Relaxed structures from a DFT study of CHCC adsorbed on Mo(111)

They can include metastable forms and reference structures, such as a clean host or a free molecule. Learned potentials proposed many of the starting structures, and made any amorphous part.

A slab (C3HMo84), relaxed in rev-vdW-DF2 with the first 42 atoms held:
88
Lattice="11.7814 0 0 -5.8907 10.203 0 0 0 25" pbc="T T F"
Mo 9.257 0.486 6
Mo 1.683 1.943 6
Mo 5.891 3.401 6
Mo -1.683 4.859 6
Mo 2.525 6.316 6
Mo 6.732 7.774 6
Mo -0.841 9.231 6
Mo 6.732 0.972 6.909
Mo -0.841 2.429 6.909
Mo 3.366 3.887 6.909
Mo 7.574 5.344 6.909
Mo 0 6.802 6.909
Mo 4.208 8.26 6.909
Mo -3.366 9.717 6.909
Mo 0 0 7.818
Mo 4.208 1.458 7.818
Mo 8.415 2.915 7.818
Mo 0.842 4.373 7.818
Mo 5.049 5.83 7.818
Mo -2.525 7.288 7.818
Mo 1.683 8.745 7.818
Mo 9.257 0.486 8.727
Mo 1.683 1.943 8.727
Mo 5.891 3.401 8.727
Mo -1.683 4.859 8.727
Mo 2.525 6.316 8.727
Mo 6.732 7.774 8.727
Mo -0.841 9.231 8.727
Mo 6.732 0.972 9.636
Mo -0.841 2.429 9.636
Mo 3.366 3.887 9.636
Mo 7.574 5.344 9.636
Mo 0 6.802 9.636
Mo 4.208 8.26 9.636
Mo -3.366 9.717 9.636
Mo 0 0 10.545
Mo 4.208 1.458 10.545
Mo 8.415 2.915 10.545
Mo 0.842 4.373 10.545
Mo 5.049 5.83 10.545
Mo -2.525 7.288 10.545
Mo 1.683 8.745 10.545
Mo 9.257 0.485 11.466
Mo 1.686 1.946 11.456
Mo 5.881 3.401 11.458
Mo -1.676 4.853 11.467
Mo 2.524 6.308 11.471
Mo 6.732 7.781 11.464
Mo -0.842 9.23 11.464
Mo 6.736 0.964 12.396
Mo -0.841 2.424 12.402
Mo 3.359 3.89 12.367
Mo 7.571 5.342 12.385
Mo -0.001 6.794 12.399
Mo 4.203 8.251 12.399
Mo -3.36 9.716 12.396
Mo -0.002 0.011 13.3
Mo 4.21 1.46 13.291
Mo 8.394 2.915 13.286
Mo 0.854 4.355 13.314
Mo 5.038 5.829 13.299
Mo -2.527 7.281 13.285
Mo 1.679 8.738 13.295
Mo 5.874 3.386 14.246
Mo 9.256 0.455 14.272
Mo 1.712 1.904 14.262
Mo -1.671 4.867 14.271
Mo 2.517 6.311 14.287
Mo 6.713 7.771 14.262
Mo -0.826 9.222 14.274
Mo 6.726 0.955 15.022
Mo 7.561 5.341 15
Mo -0.001 6.806 15.038
Mo 4.212 8.241 15.036
Mo -3.327 9.645 15.019
Mo -0.993 2.453 15.067
Mo 3.434 3.944 15.084
Mo 0.047 0.036 15.772
Mo 4.174 1.477 15.803
Mo 8.341 2.94 15.764
Mo 0.814 4.328 15.786
Mo 5.086 5.881 15.783
Mo -2.54 7.261 15.752
Mo 1.67 8.736 15.752
C 0.71 2.08 16.296
C 2.046 2.431 16.459
C 3.176 2.94 17.082
H 3.237 3.242 18.132

A slab (C3HMo84), relaxed in rev-vdW-DF2 with the first 42 atoms held:
88
Lattice="11.7814 0 0 -5.8907 10.203 0 0 0 25" pbc="T T F"
Mo 9.257 0.486 6
Mo 1.683 1.943 6
Mo 5.891 3.401 6
Mo -1.683 4.859 6
Mo 2.525 6.316 6
Mo 6.732 7.774 6
Mo -0.841 9.231 6
Mo 6.732 0.972 6.909
Mo -0.841 2.429 6.909
Mo 3.366 3.887 6.909
Mo 7.574 5.344 6.909
Mo 0 6.802 6.909
Mo 4.208 8.26 6.909
Mo -3.366 9.717 6.909
Mo 0 0 7.818
Mo 4.208 1.458 7.818
Mo 8.415 2.915 7.818
Mo 0.842 4.373 7.818
Mo 5.049 5.83 7.818
Mo -2.525 7.288 7.818
Mo 1.683 8.745 7.818
Mo 9.257 0.486 8.727
Mo 1.683 1.943 8.727
Mo 5.891 3.401 8.727
Mo -1.683 4.859 8.727
Mo 2.525 6.316 8.727
Mo 6.732 7.774 8.727
Mo -0.841 9.231 8.727
Mo 6.732 0.972 9.636
Mo -0.841 2.429 9.636
Mo 3.366 3.887 9.636
Mo 7.574 5.344 9.636
Mo 0 6.802 9.636
Mo 4.208 8.26 9.636
Mo -3.366 9.717 9.636
Mo 0 0 10.545
Mo 4.208 1.458 10.545
Mo 8.415 2.915 10.545
Mo 0.842 4.373 10.545
Mo 5.049 5.83 10.545
Mo -2.525 7.288 10.545
Mo 1.683 8.745 10.545
Mo 9.26 0.498 11.467
Mo 1.681 1.941 11.468
Mo 5.895 3.405 11.469
Mo -1.684 4.856 11.456
Mo 2.522 6.316 11.456
Mo 6.736 7.773 11.465
Mo -0.846 9.226 11.464
Mo 6.73 0.97 12.401
Mo -0.847 2.422 12.37
Mo 3.367 3.882 12.394
Mo 7.576 5.335 12.402
Mo 0 6.795 12.395
Mo 4.209 8.264 12.386
Mo -3.368 9.72 12.399
Mo 11.774 0.006 13.302
Mo 4.21 1.452 13.296
Mo 8.427 2.924 13.311
Mo 0.839 4.359 13.288
Mo 5.029 5.836 13.284
Mo -2.53 7.274 13.304
Mo 1.68 8.751 13.283
Mo 9.244 0.498 14.284
Mo 1.685 1.953 14.262
Mo 5.897 3.381 14.279
Mo -1.645 4.872 14.261
Mo 2.529 6.319 14.253
Mo 6.746 7.8 14.255
Mo -0.854 9.24 14.271
Mo 6.724 0.953 15.038
Mo 3.359 3.884 15.015
Mo 0.057 6.849 15.016
Mo 4.21 8.271 15.007
Mo -3.357 9.735 15.031
Mo -0.799 2.346 15.092
Mo 7.423 5.373 15.066
Mo 4.204 1.458 15.753
Mo 8.395 2.959 15.785
Mo 0.809 4.375 15.802
Mo 4.968 5.851 15.765
Mo -2.497 7.22 15.775
Mo 1.692 8.751 15.755
Mo 5.885 10.142 15.78
C -2.638 5.08 16.295
C -1.528 4.253 16.453
C -0.645 3.389 17.085
H -0.705 3.085 18.134

A slab (C3HMo84), relaxed in rev-vdW-DF2 with the first 42 atoms held:
88
Lattice="11.7814 0 0 -5.8907 10.203 0 0 0 25" pbc="T T F"
Mo 9.257 0.486 6
Mo 1.683 1.943 6
Mo 5.891 3.401 6
Mo -1.683 4.859 6
Mo 2.525 6.316 6
Mo 6.732 7.774 6
Mo -0.841 9.231 6
Mo 6.732 0.972 6.909
Mo -0.841 2.429 6.909
Mo 3.366 3.887 6.909
Mo 7.574 5.344 6.909
Mo 0 6.802 6.909
Mo 4.208 8.26 6.909
Mo -3.366 9.717 6.909
Mo 0 0 7.818
Mo 4.208 1.458 7.818
Mo 8.415 2.915 7.818
Mo 0.842 4.373 7.818
Mo 5.049 5.83 7.818
Mo -2.525 7.288 7.818
Mo 1.683 8.745 7.818
Mo 9.257 0.486 8.727
Mo 1.683 1.943 8.727
Mo 5.891 3.401 8.727
Mo -1.683 4.859 8.727
Mo 2.525 6.316 8.727
Mo 6.732 7.774 8.727
Mo -0.841 9.231 8.727
Mo 6.732 0.972 9.636
Mo -0.841 2.429 9.636
Mo 3.366 3.887 9.636
Mo 7.574 5.344 9.636
Mo 0 6.802 9.636
Mo 4.208 8.26 9.636
Mo -3.366 9.717 9.636
Mo 0 0 10.545
Mo 4.208 1.458 10.545
Mo 8.415 2.915 10.545
Mo 0.842 4.373 10.545
Mo 5.049 5.83 10.545
Mo -2.525 7.288 10.545
Mo 1.683 8.745 10.545
Mo 9.258 0.484 11.452
Mo 1.683 1.936 11.467
Mo 5.885 3.406 11.466
Mo -1.685 4.863 11.462
Mo 2.536 6.322 11.464
Mo 6.735 7.776 11.486
Mo -0.853 9.231 11.468
Mo 6.71 0.966 12.383
Mo -0.847 2.431 12.366
Mo 3.364 3.881 12.39
Mo 7.57 5.353 12.405
Mo 0.007 6.796 12.387
Mo 4.22 8.262 12.404
Mo -3.371 9.699 12.402
Mo 0.009 0.004 13.322
Mo 4.185 1.44 13.306
Mo 8.399 2.905 13.272
Mo 0.85 4.385 13.283
Mo 5.058 5.837 13.314
Mo -2.535 7.294 13.31
Mo 1.676 8.747 13.28
Mo 9.217 0.488 14.212
Mo 1.644 1.95 14.236
Mo -1.683 4.846 14.242
Mo 5.851 3.397 14.259
Mo 2.543 6.304 14.267
Mo 6.695 7.78 14.344
Mo -0.839 9.191 14.278
Mo 6.699 0.972 15.007
Mo -0.875 2.476 14.989
Mo 3.339 3.879 15.027
Mo 0.058 6.784 15.019
Mo 4.139 8.309 15.036
Mo 7.601 5.22 15.053
Mo -3.354 9.795 15.121
Mo 4.211 1.471 15.777
Mo 8.41 2.846 15.758
Mo 0.845 4.393 15.752
Mo 5.009 5.844 15.782
Mo -2.439 7.147 15.793
Mo 1.673 8.775 15.755
Mo 11.548 0.148 15.885
C 7.08 6.847 16.416
C -4.158 8.191 16.488
C -4.623 9.443 16.821
H 6.4 6.651 17.309
